Relaxed surfaces of Zr3Mg2N5 (I4/mmm)

Miller indices refer to the conventional cell with roughly a = 3.2 Å, c = 22.3 Å. A slab's termination, or an adsorbate's site, needn't be the most stable one. Unless it was free, the lattice is the bulk crystal's, which may come from another functional.

A (110) slab (8 Mg, 20 N and 12 Zr atoms), relaxed in r2SCAN:
40
Lattice="4.5272 0 0 -2.2636 11.2122 0 0 0 21.7908" pbc="T T F"
N 2.264 0 7.548
N 0 2.238 7.463
N 2.264 4.518 7.529
N 0 6.695 7.529
N 2.264 8.974 7.463
Zr 0 0 7.571
Mg 2.264 2.195 7.57
Zr 0 4.365 7.585
Zr 2.264 6.847 7.585
Mg 0 9.018 7.57
N 0 0 9.699
N 0 4.454 9.713
N 2.264 6.758 9.713
Zr 2.264 0 9.76
Mg 0 2.19 9.772
N 2.264 2.23 9.796
Zr 2.264 4.329 9.784
Zr 0 6.883 9.784
N 0 8.982 9.796
Mg 2.264 9.022 9.772
Zr 0 0 12.031
N 0 2.23 11.995
Mg 2.264 2.19 12.018
Zr 0 4.329 12.007
Zr 2.264 6.883 12.007
Mg 0 9.022 12.018
N 2.264 8.982 11.995
N 2.264 0 12.092
N 2.264 4.454 12.078
N 0 6.758 12.078
N 0 0 14.243
Zr 2.264 0 14.22
Mg 0 2.195 14.221
Zr 2.264 4.365 14.206
Zr 0 6.847 14.206
Mg 2.264 9.018 14.221
N 2.264 2.238 14.328
N 0 4.518 14.261
N 2.264 6.695 14.261
N 0 8.974 14.328

A (110) slab with H added as an adsorbate (1 H, 16 Mg, 40 N and 24 Zr atoms), relaxed in r2SCAN with the first 40 atoms held:
81
Lattice="9.0544 0 0 -2.2636 11.2122 0 0 0 21.7908" pbc="T T F"
N 0 2.238 6.213
N 4.527 2.238 6.213
N 2.264 8.974 6.213
N 6.791 8.974 6.213
Zr 0 0 6.321
N 2.264 0 6.298
Zr 4.527 0 6.321
N 6.791 0 6.298
Mg 2.264 2.195 6.32
Mg 6.791 2.195 6.32
Zr 0 4.365 6.335
Zr 4.527 4.365 6.335
N 2.264 4.518 6.279
N 6.791 4.518 6.279
N 0 6.695 6.279
N 4.527 6.695 6.279
Zr 2.264 6.847 6.335
Zr 6.791 6.847 6.335
Mg 0 9.018 6.32
Mg 4.527 9.018 6.32
N 0 0 8.449
N 4.527 0 8.449
Zr 2.264 0 8.51
Zr 6.791 0 8.51
Mg 0 2.19 8.522
N 2.264 2.23 8.546
Mg 4.527 2.19 8.522
N 6.791 2.23 8.546
Zr 2.264 4.329 8.534
Zr 6.791 4.329 8.534
N 0 4.454 8.463
N 4.527 4.454 8.463
N 2.264 6.758 8.463
N 6.791 6.758 8.463
Zr 0 6.883 8.534
Zr 4.527 6.883 8.534
N 0 8.982 8.546
Mg 2.264 9.022 8.522
N 4.527 8.982 8.546
Mg 6.791 9.022 8.522
Mg 2.265 2.199 10.738
N 4.526 2.228 10.746
Zr -0.001 4.321 10.737
Zr 4.529 4.328 10.74
Mg 0 9.032 10.693
Zr -0.001 0.006 10.775
Zr 4.528 0.006 10.775
N 0.002 2.23 10.752
Mg 6.789 2.185 10.753
N 2.265 4.444 10.818
N 6.789 4.442 10.816
N -0.001 6.781 10.846
N 4.527 6.775 10.819
Zr 2.265 6.88 10.758
Zr 6.79 6.879 10.759
N 2.23 8.983 10.775
Mg 4.527 9.027 10.762
N 6.825 8.983 10.775
N 4.527 11.206 10.841
N -0.001 11.208 10.858
Zr 2.297 4.381 12.938
Zr 6.759 4.353 12.943
Zr -0.006 6.698 12.94
N 0.005 0.007 13.025
N 4.52 0.007 13.023
Zr 6.793 0.007 12.96
Zr 2.261 0.131 12.955
Mg -0.027 2.204 12.965
Mg 4.553 2.192 12.959
N 0 4.519 13.027
N 4.525 4.497 13.014
N 2.258 6.681 13.026
N 6.796 6.689 13.026
Zr 4.532 6.854 12.95
Mg 2.295 9.031 12.969
Mg 6.759 9.031 12.968
N 2.261 2.242 13.069
N 6.792 2.241 13.069
N 4.527 8.967 13.074
N 0.002 8.962 13.316
H -0.002 9.019 14.345

A (110) slab with H added as an adsorbate (1 H, 16 Mg, 40 N and 24 Zr atoms), relaxed in r2SCAN with the first 40 atoms held:
81
Lattice="9.0544 0 0 -2.2636 11.2122 0 0 0 21.7908" pbc="T T F"
N 0 2.238 6.213
N 4.527 2.238 6.213
N 2.264 8.974 6.213
N 6.791 8.974 6.213
Zr 0 0 6.321
N 2.264 0 6.298
Zr 4.527 0 6.321
N 6.791 0 6.298
Mg 2.264 2.195 6.32
Mg 6.791 2.195 6.32
Zr 0 4.365 6.335
Zr 4.527 4.365 6.335
N 2.264 4.518 6.279
N 6.791 4.518 6.279
N 0 6.695 6.279
N 4.527 6.695 6.279
Zr 2.264 6.847 6.335
Zr 6.791 6.847 6.335
Mg 0 9.018 6.32
Mg 4.527 9.018 6.32
N 0 0 8.449
N 4.527 0 8.449
Zr 2.264 0 8.51
Zr 6.791 0 8.51
Mg 0 2.19 8.522
N 2.264 2.23 8.546
Mg 4.527 2.19 8.522
N 6.791 2.23 8.546
Zr 2.264 4.329 8.534
Zr 6.791 4.329 8.534
N 0 4.454 8.463
N 4.527 4.454 8.463
N 2.264 6.758 8.463
N 6.791 6.758 8.463
Zr 0 6.883 8.534
Zr 4.527 6.883 8.534
N 0 8.982 8.546
Mg 2.264 9.022 8.522
N 4.527 8.982 8.546
Mg 6.791 9.022 8.522
N 0.005 2.235 10.742
N 4.522 2.236 10.741
N 2.264 8.982 10.73
N 6.791 8.978 10.742
Zr 0.002 0.003 10.776
N 2.263 -0.001 10.846
N 6.792 0.002 10.843
Mg 2.265 2.211 10.794
Mg 6.789 2.196 10.771
Zr 0.04 4.32 10.778
Zr 4.488 4.319 10.778
N 2.264 4.495 10.78
N 6.791 4.471 10.834
N 0 6.747 10.829
N 4.527 6.747 10.829
Zr 2.264 6.866 10.785
Zr 6.791 6.895 10.777
Mg 0.006 9.023 10.774
Mg 4.521 9.023 10.772
Zr 2.262 11.205 10.776
N 0 0 12.996
Zr 2.263 0.006 12.965
N 4.528 0 12.995
Zr 6.791 0.002 12.962
Mg -0.006 2.188 12.983
N 2.264 2.236 13.048
Mg 4.533 2.186 12.98
Zr 6.791 4.366 12.953
N -0.004 4.52 12.987
N 4.531 4.522 12.986
N 2.264 6.734 12.967
N 6.79 6.689 13.005
Zr 0.016 6.852 12.978
Zr 4.511 6.852 12.977
Mg 2.263 9.024 12.972
Mg 6.791 9.023 12.984
N 6.791 2.243 13.058
N -0.003 8.966 13.064
N 4.53 8.969 13.063
Zr 2.263 4.335 13.235
H 2.265 4.631 15.14
